Relaxed point defects in Al7BN8 (Cm)

Each is one defect in a periodic cell, named by the atoms that it adds and removes. Nearby atoms may have rearranged, and its site needn't be the most stable one. Unless it was free, the lattice is the bulk crystal's, which may come from another functional.

N in place of one Al atom (Al41B6N49, charge -2), loosely relaxed in r2SCAN:
96
Lattice="9.7652 0 0.0056 4.8826 -9.1364 0.0028 -0.0178 0 -10.5572" pbc="T T T"
Al 4.855 -3.056 -10.55
Al 9.979 -9.073 -10.516
N 8.082 -8.861 -10.542
Al 9.78 -6.192 -10.513
Al 4.999 -6.137 -10.536
N 8.015 -3.073 -10.543
Al 9.9 -3.05 -10.522
N 7.735 -7.184 -9.998
N 5.528 -4.575 -9.658
Al 7.402 -4.594 -9.673
Al 7.352 -1.578 -9.666
N 4.864 -7.686 -9.619
N 10.575 -7.605 -9.594
Al 12.537 -7.568 -9.617
Al 2.463 -4.559 -9.646
N 10.345 -4.611 -9.632
N 5.468 -1.554 -9.644
N 10.394 -1.483 -9.643
Al 2.512 -1.283 -9.609
Al 9.8 -7.67 -7.875
Al 4.958 -4.61 -7.88
Al 9.835 -4.581 -7.851
Al 4.952 -1.525 -7.857
Al 9.85 -1.522 -7.862
Al 4.955 -7.623 -7.837
N 3.042 -4.677 -7.811
N 7.922 -4.485 -7.818
N 7.925 -1.653 -7.825
N 3.053 -1.407 -7.783
N 12.782 -7.462 -7.657
N 8.001 -7.842 -7.458
Al 7.399 -6.176 -6.998
B 12.196 -6.15 -6.972
N 5.551 -6.1 -6.995
N 10.573 -6.099 -7.005
N 5.706 -3.07 -7.028
B 7.335 -3.074 -7.015
N 10.419 -3.051 -7
Al 2.5 -3.043 -6.995
N 0.82 -0.014 -6.988
N 5.559 -0.047 -6.977
Al 7.379 -0.003 -6.968
B 7.379 -9.094 -6.926
N 12.744 -6.089 -5.358
N 7.86 -3.051 -5.432
Al 4.876 -6.098 -5.287
Al 9.869 -6.106 -5.266
Al 4.998 -3.053 -5.267
Al 9.761 -3.059 -5.282
N 3.122 -3.048 -5.251
N 2.974 -0.06 -5.274
Al 0.13 -0.019 -5.252
Al 4.858 -0.011 -5.279
N 8.001 -6.071 -5.237
N 8.019 -0.022 -5.236
Al 12.26 -7.655 -4.361
N 5.489 -7.596 -4.365
Al 7.374 -7.59 -4.391
N 10.382 -7.648 -4.37
N 5.484 -4.594 -4.362
Al 7.363 -4.589 -4.395
N 10.373 -4.553 -4.355
Al 2.486 -4.54 -4.366
N 5.491 -1.519 -4.351
Al 7.368 -1.511 -4.377
Al 2.484 -1.578 -4.316
N 10.368 -1.573 -4.341
Al 4.948 -7.626 -2.586
Al 9.836 -7.602 -2.598
N 7.919 -7.464 -2.583
N 7.914 -4.664 -2.576
Al 4.945 -4.561 -2.578
Al 9.836 -4.592 -2.569
Al 4.945 -1.534 -2.568
Al 9.833 -1.52 -2.571
N 12.808 -7.739 -2.525
N 3.038 -4.415 -2.532
N 3.029 -1.627 -2.472
N 7.919 -1.429 -2.548
N 5.705 -6.097 -1.76
B 7.345 -6.066 -1.829
N 5.699 -0.003 -1.765
Al 7.388 -9.046 -1.683
N 10.437 -6.109 -1.728
Al 12.264 -6.077 -1.71
N 5.542 -3.051 -1.712
Al 7.384 -3.055 -1.712
B 2.459 -3.001 -1.694
N 10.587 -3.045 -1.726
N 0.666 0 -1.726
B 7.325 -0.037 -1.717
N 7.966 -6.038 -0.395
N 7.823 -0.096 -0.209
N 2.976 -2.953 -0.103
N 12.89 -5.978 -0.022
Al 9.715 -0.034 -0.021

N in place of one Al atom (Al41B6N49, charge -4), loosely relaxed in r2SCAN:
96
Lattice="9.7652 0 0.0056 4.8826 -9.1364 0.0028 -0.0178 0 -10.5572" pbc="T T T"
Al 9.905 -9.126 -10.518
Al 5.05 -6.123 -10.517
Al 4.859 -3.051 -10.542
Al 9.885 -3.073 -10.515
N 8.02 -3.009 -10.499
Al 9.641 -6.174 -10.439
Al 2.473 -4.606 -9.659
Al 2.524 -1.418 -9.655
N 4.975 -7.687 -9.627
N 10.55 -7.64 -9.624
Al 12.504 -7.593 -9.645
N 7.907 -6.371 -9.649
Al 7.41 -4.581 -9.605
N 10.383 -4.596 -9.619
N 5.501 -4.54 -9.637
N 5.512 -1.573 -9.619
Al 7.371 -1.545 -9.641
N 10.399 -1.515 -9.636
Al 9.773 -7.671 -7.919
Al 4.974 -7.625 -7.854
Al 4.959 -4.591 -7.874
Al 9.802 -4.569 -7.868
Al 4.952 -1.523 -7.858
Al 9.855 -1.525 -7.862
N 3.038 -4.704 -7.804
N 7.942 -1.594 -7.802
N 3.052 -1.452 -7.793
N 12.792 -7.466 -7.687
N 7.903 -4.333 -7.721
N 7.99 -7.867 -7.486
Al 7.409 -6.155 -7.134
B 7.373 -9.104 -6.953
Al 12.258 -9.121 -6.961
N 5.554 -6.095 -7.013
N 10.564 -6.102 -7.022
B 12.197 -6.138 -6.999
Al 2.495 -3.068 -7
B 7.348 -3.055 -6.978
N 10.418 -3.054 -6.985
N 5.691 -3.049 -7
N 0.822 -0.02 -6.986
N 5.552 -0.034 -6.977
N 12.744 -6.101 -5.373
N 7.854 -3.018 -5.401
Al 4.881 -6.107 -5.305
N 7.985 -6.078 -5.297
Al 9.851 -6.114 -5.285
N 3.109 -3.073 -5.257
Al 9.75 -3.068 -5.274
Al 4.98 -3.049 -5.26
N 2.973 -0.075 -5.279
Al 0.124 -0.023 -5.253
Al 4.854 -0.012 -5.28
N 8.009 -0.015 -5.224
Al 7.349 -4.588 -4.45
N 5.491 -7.6 -4.374
Al 7.381 -7.593 -4.404
N 10.373 -7.647 -4.363
Al 12.253 -7.649 -4.354
Al 2.478 -4.564 -4.366
N 5.468 -4.6 -4.376
N 10.368 -4.572 -4.355
Al 2.476 -1.599 -4.329
N 10.359 -1.579 -4.345
N 5.484 -1.518 -4.342
Al 7.363 -1.507 -4.346
N 7.898 -4.638 -2.673
Al 4.955 -7.639 -2.587
Al 9.828 -7.622 -2.57
N 7.918 -7.502 -2.587
Al 4.939 -4.575 -2.582
Al 9.805 -4.63 -2.554
Al 4.929 -1.549 -2.553
Al 9.833 -1.542 -2.566
N 12.816 -7.744 -2.534
N 3.029 -4.464 -2.541
N 3.017 -1.704 -2.528
N 7.921 -1.438 -2.526
N 5.695 -6.106 -1.773
B 7.327 -6.027 -1.836
N 5.724 -0.026 -1.761
Al 7.406 -9.114 -1.667
N 10.421 -6.135 -1.694
Al 12.249 -6.11 -1.69
B 2.458 -3.051 -1.703
N 5.541 -3.069 -1.71
Al 7.392 -3.096 -1.671
N 10.575 -3.075 -1.729
B 7.33 -0.063 -1.705
N 0.671 -0.021 -1.742
N 7.957 -5.644 -0.54
N 7.865 -0.078 -0.201
N 2.982 -3.062 -0.126
N 3.258 -0.118 -0.077
N 12.92 -6.025 -0.018
Al 9.769 -0.04 -0.014

N in place of one Al atom (Al41B6N49, charge +3, atomic moments summing to 0.7 μB), loosely relaxed in r2SCAN:
96
Lattice="9.7652 0 0.0056 4.8826 -9.1364 0.0028 -0.0178 0 -10.5572" pbc="T T T"
N 7.995 -9.131 -10.506
Al 4.981 -6.099 -10.478
Al 9.729 -6.107 -10.534
N 12.896 -6.104 -10.505
N 8.007 -3.086 -10.539
Al 4.996 -0.011 -10.533
Al 12.263 -7.66 -9.82
Al 7.339 -1.607 -9.684
N 10.425 -7.598 -9.611
Al 2.454 -4.611 -9.633
N 5.461 -4.559 -9.607
Al 7.352 -4.555 -9.63
N 10.352 -4.609 -9.619
N 5.475 -1.56 -9.64
Al 2.495 -1.494 -9.643
N 10.374 -1.529 -9.644
Al 7.41 -7.692 -9.544
N 5.426 -7.774 -9.372
N 4.741 -8.193 -8.215
N 13.219 -8.045 -8.175
Al 4.909 -4.534 -7.86
Al 9.807 -4.505 -7.86
Al 9.743 -1.612 -7.933
Al 5.032 -1.505 -7.859
Al 9.954 -7.568 -7.835
N 7.909 -4.464 -7.781
N 7.874 -1.758 -7.824
N 3.095 -1.31 -7.771
N 8.029 -7.742 -7.745
N 2.989 -4.642 -7.728
N 5.373 -8.943 -7.288
B 7.789 -9.095 -6.997
N 10.507 -9.099 -6.999
Al 7.433 -6.106 -6.956
N 10.633 -5.997 -6.96
N 5.692 -3.059 -6.987
B 7.326 -3.094 -6.987
N 10.43 -2.99 -6.989
Al 7.441 -0.153 -6.972
N 5.591 -5.943 -6.9
Al 2.501 -2.926 -6.94
B 12.083 -5.621 -6.736
N 7.905 -9.101 -5.457
N 12.714 -5.998 -5.397
N 7.854 -3.039 -5.397
Al 4.946 -9.057 -5.312
Al 9.838 -9.108 -5.256
N 12.865 -9.101 -5.253
Al 9.748 -3.007 -5.266
Al 4.849 -6.059 -5.218
N 8.014 -6.07 -5.232
Al 9.867 -6.046 -5.193
N 3.133 -3.004 -5.233
Al 5.01 -3.03 -5.224
N 5.49 -7.571 -4.381
Al 7.38 -7.557 -4.356
Al 12.23 -7.613 -4.357
Al 2.505 -1.507 -4.365
Al 7.37 -1.487 -4.358
N 10.387 -1.462 -4.43
N 10.369 -7.598 -4.342
N 5.49 -4.58 -4.324
Al 7.372 -4.585 -4.336
N 10.372 -4.493 -4.331
Al 2.481 -4.447 -4.286
N 5.495 -1.477 -4.349
Al 4.94 -7.625 -2.584
Al 9.833 -7.598 -2.557
Al 9.816 -4.577 -2.554
Al 4.948 -1.535 -2.569
Al 9.848 -1.496 -2.62
N 12.796 -7.723 -2.531
N 7.913 -7.49 -2.511
N 7.903 -4.725 -2.49
Al 4.96 -4.564 -2.536
N 3.04 -4.425 -2.481
N 3.029 -1.635 -2.515
N 7.927 -1.408 -2.543
N 10.587 -3.028 -1.752
B 7.331 -0.038 -1.762
N 5.551 -9.124 -1.718
Al 7.392 -9.128 -1.689
N 5.693 -6.129 -1.676
B 7.322 -6.122 -1.704
N 10.417 -6.086 -1.685
Al 12.261 -6.078 -1.696
Al 7.38 -3.059 -1.706
B 2.445 -3.039 -1.715
N 5.541 -3.044 -1.701
N 5.702 0 -1.736
N 7.868 -0.07 -0.198
N 7.82 -6.152 -0.05
N 2.971 -3.055 -0.086
Al 9.733 -0.121 -0.061
Al 4.866 -3.058 0.002
Al 9.9 -3.078 -0.004

N in place of one Al atom (Al41B6N49, charge +1, atomic moments summing to 0.7 μB), loosely relaxed in r2SCAN:
96
Lattice="9.7652 0 0.0056 4.8826 -9.1364 0.0028 -0.0178 0 -10.5572" pbc="T T T"
N 8.014 -9.129 -10.517
Al 9.76 -6.112 -10.525
N 12.906 -6.121 -10.485
Al 4.857 -3.057 -10.539
N 8.002 -3.083 -10.541
Al 5.016 -0.004 -10.53
Al 5.003 -6.115 -10.428
Al 12.329 -7.691 -9.732
Al 7.353 -1.599 -9.664
Al 2.486 -1.495 -9.651
N 10.365 -1.539 -9.651
Al 7.413 -7.665 -9.574
N 10.453 -7.602 -9.596
Al 2.474 -4.618 -9.614
Al 7.351 -4.554 -9.621
N 10.365 -4.607 -9.617
N 5.464 -4.545 -9.593
N 5.482 -1.552 -9.634
N 5.489 -7.784 -9.448
N 13.309 -8.145 -8.155
N 4.907 -8.058 -8.14
Al 9.795 -4.508 -7.855
Al 9.768 -1.572 -7.915
Al 4.982 -1.487 -7.854
N 7.985 -7.713 -7.774
Al 9.899 -7.577 -7.83
Al 4.952 -4.598 -7.8
N 7.909 -4.459 -7.788
N 7.884 -1.775 -7.805
N 3.046 -1.329 -7.802
N 2.987 -4.642 -7.723
N 5.62 -9.028 -7.233
B 7.432 -9.053 -7.062
N 10.508 -9.092 -7.005
Al 7.325 -6.087 -6.961
N 10.625 -6.002 -6.963
B 7.314 -3.08 -7.006
N 5.678 -3.025 -6.999
N 10.417 -2.998 -6.984
Al 2.491 -2.935 -6.952
Al 7.464 -0.136 -6.999
N 5.543 -6.036 -6.948
B 12.084 -5.632 -6.741
N 7.839 -9.093 -5.448
N 12.704 -5.993 -5.389
N 7.842 -3.04 -5.387
Al 9.773 -9.105 -5.291
N 12.898 -9.103 -5.269
Al 4.997 -9.037 -5.323
Al 4.879 -6.051 -5.304
Al 9.737 -3.007 -5.266
N 8.013 -6.067 -5.239
Al 9.859 -6.05 -5.204
N 3.124 -3.001 -5.234
Al 5.008 -3.035 -5.237
N 10.368 -7.611 -4.357
Al 12.242 -7.614 -4.378
N 5.477 -7.547 -4.354
Al 7.36 -7.547 -4.363
Al 2.488 -1.503 -4.372
N 5.482 -1.465 -4.362
Al 7.368 -1.475 -4.376
N 10.373 -1.468 -4.415
N 5.47 -4.575 -4.304
Al 7.35 -4.59 -4.349
Al 2.486 -4.456 -4.29
N 10.37 -4.497 -4.331
Al 4.942 -7.618 -2.575
Al 9.838 -7.601 -2.571
Al 9.819 -4.58 -2.557
Al 4.946 -1.534 -2.578
Al 9.842 -1.492 -2.613
N 7.92 -1.411 -2.551
N 12.795 -7.725 -2.536
N 7.918 -7.489 -2.514
N 7.904 -4.718 -2.497
Al 4.959 -4.568 -2.526
N 3.036 -4.433 -2.471
N 3.027 -1.637 -2.518
B 7.333 -0.038 -1.754
N 5.548 -9.125 -1.709
Al 7.391 -9.128 -1.691
N 5.698 -6.126 -1.652
B 7.333 -6.112 -1.694
N 10.423 -6.091 -1.688
Al 12.269 -6.096 -1.677
Al 7.376 -3.055 -1.707
B 2.446 -3.048 -1.71
N 5.537 -3.038 -1.696
N 10.582 -3.033 -1.748
N 5.699 -0.001 -1.741
N 7.864 -0.072 -0.218
N 7.855 -6.131 -0.076
N 2.974 -3.059 -0.095
Al 9.895 -3.079 0.004
Al 9.741 -0.09 -0.024

N in place of one Al atom (Al41B6N49, charge -1, atomic moments summing to 0.7 μB), loosely relaxed in r2SCAN:
96
Lattice="9.7652 0 0.0056 4.8826 -9.1364 0.0028 -0.0178 0 -10.5572" pbc="T T T"
Al 10.021 -9.06 -10.521
Al 4.95 -6.124 -10.535
Al 9.898 -6.148 -10.534
Al 4.864 -3.053 -10.55
N 8.01 -3.117 -10.526
Al 9.896 -3.036 -10.524
N 7.447 -7.546 -10.196
N 5.521 -4.582 -9.656
Al 7.346 -1.601 -9.654
N 4.805 -7.669 -9.613
N 10.534 -7.581 -9.583
Al 12.531 -7.559 -9.605
Al 7.395 -4.634 -9.635
N 10.355 -4.584 -9.631
Al 2.472 -4.531 -9.64
N 5.454 -1.542 -9.646
N 10.385 -1.467 -9.649
Al 2.498 -1.317 -9.619
Al 4.958 -4.596 -7.87
Al 4.95 -1.511 -7.853
Al 9.85 -1.505 -7.861
Al 4.935 -7.604 -7.83
Al 9.836 -7.645 -7.843
N 3.047 -4.657 -7.814
Al 9.84 -4.562 -7.843
N 7.928 -4.477 -7.8
N 7.924 -1.65 -7.818
N 3.048 -1.376 -7.802
N 12.764 -7.453 -7.65
N 8.003 -7.787 -7.557
N 5.712 -9.125 -7
B 7.382 -9.066 -6.976
N 5.553 -6.089 -6.99
Al 7.401 -6.15 -6.982
N 10.584 -6.077 -6.995
B 12.197 -6.135 -6.954
N 5.711 -3.056 -7.027
B 7.336 -3.063 -7.007
Al 2.505 -3.024 -6.998
N 10.424 -3.031 -7.001
N 5.561 -0.034 -6.975
Al 7.383 0 -6.958
N 12.748 -6.076 -5.356
N 7.864 -3.049 -5.411
Al 4.881 -6.089 -5.28
Al 9.881 -6.091 -5.258
N 3.135 -3.038 -5.26
Al 5.012 -3.049 -5.264
Al 9.764 -3.042 -5.284
Al 0.138 -0.005 -5.259
N 2.983 -0.031 -5.32
Al 4.871 -0.005 -5.277
N 8.012 -6.069 -5.229
N 8.028 -0.016 -5.231
N 5.494 -7.587 -4.357
Al 7.375 -7.585 -4.4
N 10.389 -7.639 -4.369
Al 12.269 -7.648 -4.362
Al 7.377 -4.595 -4.369
Al 2.495 -4.525 -4.368
N 10.378 -4.535 -4.355
N 5.497 -1.51 -4.352
Al 7.375 -1.506 -4.371
N 5.499 -4.59 -4.35
Al 2.496 -1.561 -4.348
N 10.382 -1.557 -4.346
Al 4.949 -7.628 -2.581
Al 9.843 -7.602 -2.604
N 7.922 -7.48 -2.58
Al 4.961 -4.564 -2.572
Al 9.848 -4.577 -2.577
Al 4.957 -1.541 -2.575
Al 9.835 -1.518 -2.579
N 12.808 -7.739 -2.518
N 7.929 -4.713 -2.513
N 3.048 -4.411 -2.531
N 3.039 -1.631 -2.49
N 7.922 -1.44 -2.537
B 7.366 -6.139 -1.807
N 5.695 0.001 -1.769
Al 7.378 -9.088 -1.747
N 5.73 -6.11 -1.73
N 10.437 -6.096 -1.742
Al 12.269 -6.07 -1.727
N 5.548 -3.052 -1.708
Al 7.387 -3.071 -1.695
B 2.462 -3.006 -1.703
N 10.591 -3.04 -1.727
N 0.662 -0.003 -1.718
B 7.319 -0.043 -1.717
N 7.985 -6.28 -0.217
N 7.792 -0.105 -0.196
N 2.985 -2.936 -0.112
N 8.087 -8.839 -0.018
N 12.848 -5.964 -0.024
Al 9.688 -0.023 -0.019

N in place of one Al atom (Al41B6N49, charge -3, atomic moments summing to 0.7 μB), loosely relaxed in r2SCAN:
96
Lattice="9.7652 0 0.0056 4.8826 -9.1364 0.0028 -0.0178 0 -10.5572" pbc="T T T"
Al 9.888 -9.106 -10.515
Al 5.26 -6.12 -10.451
N 7.995 -3.091 -10.496
Al 9.886 -3.085 -10.519
Al 4.806 -2.999 -10.541
N 7.198 -6.098 -10.042
Al 2.508 -4.609 -9.659
Al 7.369 -1.542 -9.66
Al 2.499 -1.401 -9.659
N 4.906 -7.706 -9.596
N 10.523 -7.609 -9.618
Al 12.576 -7.576 -9.642
N 10.36 -4.631 -9.628
N 5.512 -1.541 -9.625
N 10.371 -1.526 -9.64
N 5.359 -4.419 -9.545
Al 7.238 -4.403 -9.42
Al 9.803 -7.669 -7.887
Al 4.954 -1.525 -7.861
Al 9.847 -1.515 -7.863
Al 4.953 -7.62 -7.828
N 2.987 -4.707 -7.772
Al 4.881 -4.573 -7.804
Al 9.834 -4.568 -7.848
N 7.933 -1.615 -7.806
N 3.05 -1.441 -7.809
N 12.774 -7.458 -7.669
N 7.919 -4.374 -7.684
N 7.983 -7.818 -7.548
B 7.382 -9.088 -6.975
Al 12.258 -9.127 -6.962
Al 7.396 -6.154 -7.037
N 5.543 -6.084 -6.994
N 10.558 -6.102 -7.008
B 12.188 -6.13 -6.982
Al 2.486 -3.044 -6.992
N 5.699 -3.043 -6.972
N 10.413 -3.04 -6.991
N 0.827 -0.012 -6.99
N 5.552 -0.036 -6.98
B 7.342 -3.059 -6.936
N 12.75 -6.095 -5.359
N 7.86 -3.027 -5.38
Al 4.883 -6.103 -5.277
N 7.997 -6.082 -5.26
Al 9.867 -6.113 -5.272
N 3.122 -3.063 -5.259
Al 9.757 -3.057 -5.277
N 2.984 -0.07 -5.336
Al 0.126 -0.026 -5.256
Al 4.869 -0.018 -5.282
Al 4.992 -3.045 -5.236
N 8.016 -0.025 -5.229
N 10.397 -7.653 -4.382
Al 12.273 -7.653 -4.358
N 5.497 -7.608 -4.374
Al 7.379 -7.618 -4.435
Al 2.498 -4.554 -4.365
N 5.49 -4.596 -4.354
Al 7.369 -4.596 -4.399
N 10.385 -4.558 -4.376
Al 2.487 -1.586 -4.344
N 10.371 -1.574 -4.346
N 5.491 -1.51 -4.332
Al 7.368 -1.504 -4.34
N 7.947 -7.548 -2.653
Al 4.974 -7.643 -2.578
Al 9.861 -7.634 -2.604
N 7.944 -4.678 -2.606
Al 4.967 -4.587 -2.558
Al 9.85 -4.604 -2.595
Al 4.936 -1.547 -2.551
Al 9.839 -1.536 -2.569
N 12.834 -7.755 -2.536
N 3.056 -4.452 -2.544
N 3.024 -1.695 -2.534
N 7.926 -1.454 -2.52
B 7.39 -6.186 -1.913
N 5.773 -6.124 -1.789
N 10.481 -6.118 -1.773
N 5.725 -0.018 -1.756
Al 7.415 -9.133 -1.675
Al 12.316 -6.102 -1.704
N 5.541 -3.065 -1.693
Al 7.386 -3.1 -1.681
N 10.574 -3.072 -1.734
B 2.458 -3.04 -1.704
B 7.336 -0.056 -1.703
N 0.682 -0.024 -1.736
N 8.065 -6.192 -0.525
N 7.861 -0.089 -0.208
N 2.943 -3.038 -0.133
N 3.233 -0.08 -0.06
Al 9.874 -6.174 -0.015
N 12.964 -6.012 -0.026
Al 9.765 -0.039 -0.016

N in place of one B atom (Al42B5N49, charge +1, atomic moments summing to 0.7 μB), loosely relaxed in r2SCAN:
96
Lattice="9.7652 0 0.0056 4.8826 -9.1364 0.0028 -0.0178 0 -10.5572" pbc="T T T"
Al 4.879 -9.135 -10.544
Al 5.011 -6.085 -10.527
N 12.907 -6.097 -10.536
Al 9.894 -3.051 -10.526
N 8.026 -3.042 -10.539
N 3.137 -0.003 -10.531
Al 5.022 0.001 -10.542
Al 7.384 -7.612 -9.693
N 10.409 -7.584 -9.663
Al 12.276 -7.59 -9.655
Al 2.504 -1.539 -9.708
N 5.538 -1.548 -9.674
Al 7.399 -1.546 -9.662
N 5.502 -7.645 -9.614
Al 2.496 -4.616 -9.646
N 10.378 -4.595 -9.624
N 5.489 -4.537 -9.627
Al 7.375 -4.52 -9.642
N 10.387 -1.49 -9.614
N 8.03 -7.381 -7.966
N 3.176 -1.822 -8.02
Al 4.955 -7.557 -7.86
Al 9.874 -7.583 -7.894
Al 4.952 -4.575 -7.853
Al 9.839 -4.56 -7.851
Al 4.997 -1.566 -7.907
Al 9.842 -1.579 -7.861
N 12.821 -7.53 -7.791
N 3.04 -4.784 -7.786
N 7.927 -4.371 -7.786
N 7.942 -1.615 -7.795
N 5.543 -6.086 -6.969
N 10.61 -6.085 -7.004
B 12.227 -6.093 -6.989
Al 7.379 -5.983 -6.974
Al 2.501 -3.162 -6.988
N 5.736 -3.053 -7.006
B 7.344 -3.052 -6.987
N 10.429 -3.047 -6.967
N 5.492 -0.006 -7.038
Al 7.355 -0.005 -6.987
N 5.788 -9.121 -6.823
N 7.165 -9.122 -6.71
N 7.734 -9.124 -5.437
N 12.736 -6.104 -5.384
N 7.855 -3.034 -5.385
Al 9.753 -9.134 -5.323
Al 4.859 -6.081 -5.261
Al 9.884 -6.088 -5.261
N 3.122 -3.053 -5.258
Al 9.743 -3.052 -5.26
Al 5.004 -3.044 -5.265
N 8.003 -6.078 -5.247
N 7.972 0.001 -5.247
Al 4.925 -9.131 -5.107
N 10.333 -7.653 -4.373
Al 12.224 -7.639 -4.353
Al 2.486 -4.556 -4.361
N 5.488 -4.585 -4.356
Al 7.367 -4.578 -4.354
N 10.372 -4.546 -4.353
N 5.45 -1.479 -4.376
Al 7.342 -1.496 -4.356
N 5.468 -7.569 -4.315
Al 7.322 -7.493 -4.299
Al 2.44 -1.637 -4.311
N 10.351 -1.56 -4.319
Al 9.834 -7.605 -2.576
Al 4.949 -4.553 -2.577
Al 9.831 -4.581 -2.575
Al 4.951 -1.526 -2.579
N 12.789 -7.743 -2.52
Al 4.934 -7.613 -2.534
N 7.921 -7.491 -2.516
N 7.915 -4.689 -2.523
N 3.033 -4.449 -2.531
N 3.038 -1.64 -2.528
Al 9.82 -1.521 -2.534
N 7.909 -1.395 -2.523
N 5.546 -9.135 -1.704
N 10.593 -9.133 -1.744
N 5.708 -6.08 -1.726
B 7.341 -6.059 -1.707
N 10.429 -6.09 -1.724
Al 12.266 -6.093 -1.698
B 2.459 -3.086 -1.713
N 10.59 -3.053 -1.727
N 5.545 -3.042 -1.73
Al 7.382 -3.043 -1.699
Al 2.506 0 -1.7
B 7.337 0.001 -1.719
N 7.873 -6.063 -0.155
N 2.99 -3.08 -0.178
N 12.774 -9.135 -0.13
Al 9.779 -6.089 -0.006
Al 4.896 -3.043 -0.011

Al in place of one N atom (Al43B6N47, charge +2), loosely relaxed in r2SCAN:
96
Lattice="9.7652 0 0.0056 4.8826 -9.1364 0.0028 -0.0178 0 -10.5572" pbc="T T T"
N 7.976 -9.113 -10.503
Al 9.848 -9.088 -10.537
Al 14.625 -9.131 -10.482
Al 5.022 -6.113 -10.488
Al 9.743 -6.061 -10.546
N 12.914 -6.088 -10.522
N 8.112 -2.968 -10.408
Al 2.598 -1.595 -9.801
N 5.412 -1.53 -9.691
Al 7.222 -1.459 -9.7
Al 7.377 -7.626 -9.568
N 10.351 -7.553 -9.62
Al 12.235 -7.554 -9.635
Al 2.534 -4.601 -9.649
N 5.491 -4.528 -9.604
Al 7.37 -4.529 -9.64
N 10.402 -4.543 -9.611
N 5.494 -7.666 -9.518
N 10.389 -1.51 -9.477
Al 9.119 -2.535 -8.369
N 3.11 -1.92 -8.087
Al 4.933 -1.586 -7.885
Al 4.839 -7.638 -7.75
Al 9.903 -7.627 -7.824
N 12.709 -7.489 -7.784
N 3.011 -4.843 -7.78
Al 9.993 -4.703 -7.812
Al 4.926 -4.612 -7.833
N 8.065 -4.355 -7.839
N 7.665 -1.665 -7.809
N 8.009 -7.582 -7.713
Al 1.388 -1.037 -7.628
N 10.426 -2.935 -7.058
B 12.238 -6.153 -6.966
N 5.574 -6.099 -6.976
Al 2.557 -3.243 -6.991
N 5.657 -3.091 -6.959
N 5.491 -0.049 -6.998
Al 7.375 -0.004 -6.959
N 10.625 -6.137 -6.93
Al 7.418 -5.957 -6.945
B 7.188 -2.929 -6.882
B 7.513 -8.728 -6.816
N 7.923 -8.976 -5.355
N 12.77 -6.077 -5.373
N 7.832 -2.974 -5.388
Al 4.867 -9.048 -5.314
N 3.1 -3.009 -5.268
Al 9.74 -2.963 -5.295
Al 9.82 -9.084 -5.24
N 12.779 -9.105 -5.195
Al 4.898 -6.064 -5.245
Al 9.876 -6.058 -5.206
N 8.008 -6.002 -5.213
Al 4.97 -3.025 -5.208
Al 2.496 -4.517 -4.366
N 10.372 -4.473 -4.389
Al 2.501 -1.474 -4.401
N 10.379 -1.446 -4.434
N 5.49 -7.572 -4.332
N 10.378 -7.578 -4.309
Al 12.245 -7.593 -4.316
Al 7.37 -7.484 -4.299
N 5.5 -4.562 -4.327
Al 7.369 -4.528 -4.318
N 5.457 -1.476 -4.329
Al 7.326 -1.453 -4.307
Al 9.838 -4.551 -2.605
Al 4.978 -4.544 -2.553
N 3.054 -4.429 -2.552
Al 4.952 -1.506 -2.55
Al 9.844 -1.448 -2.624
N 12.802 -7.721 -2.485
Al 4.948 -7.614 -2.544
Al 9.839 -7.562 -2.545
N 7.919 -7.435 -2.472
N 7.934 -4.646 -2.471
N 3.036 -1.607 -2.544
N 7.931 -1.368 -2.49
B 2.489 -3.058 -1.806
N 10.607 -3.002 -1.822
N 5.537 -9.128 -1.659
Al 7.377 -9.097 -1.691
N 10.588 -9.098 -1.716
B 12.223 -9.085 -1.703
N 5.714 -6.082 -1.695
B 7.337 -6.078 -1.681
Al 12.281 -6.063 -1.689
N 10.436 -6.035 -1.695
N 5.581 -3.024 -1.691
Al 7.426 -3.001 -1.655
N 2.966 -3.1 -0.257
N 12.746 -9.104 -0.092
N 7.864 -6.068 -0.081
Al 10.053 -3.038 -0.086
Al 4.87 -3.062 -0.014
